Relaxed structures: PtO2 on WTe2

In the stack, the two sheets are strained by up to about 3% to share a cell.

The stack (O8Pt4Te6W3), relaxed in r2SCAN+rVV10:
21
Lattice="6.1848 0 0 3.0924 5.3562 0 0 0 22.6453" pbc="T T F"
Te 2.061 0.001 7.01
Te 5.154 1.785 7.01
Te 2.063 3.571 7.01
W 0 0 8.801
W 3.092 1.785 8.801
W 6.186 3.571 8.795
Te 5.157 1.792 10.585
Te 8.242 3.571 10.59
Te 5.156 5.35 10.589
O 1.855 1.068 13.73
O 4.947 1.058 13.734
O 3.405 3.741 13.728
O 6.493 3.74 13.727
Pt 0.31 0.17 14.698
Pt 3.401 0.169 14.698
Pt 1.856 2.849 14.697
Pt 4.949 2.848 14.697
O 3.402 1.955 15.664
O 6.496 1.955 15.665
O 4.947 4.632 15.665
O 8.041 4.636 15.665
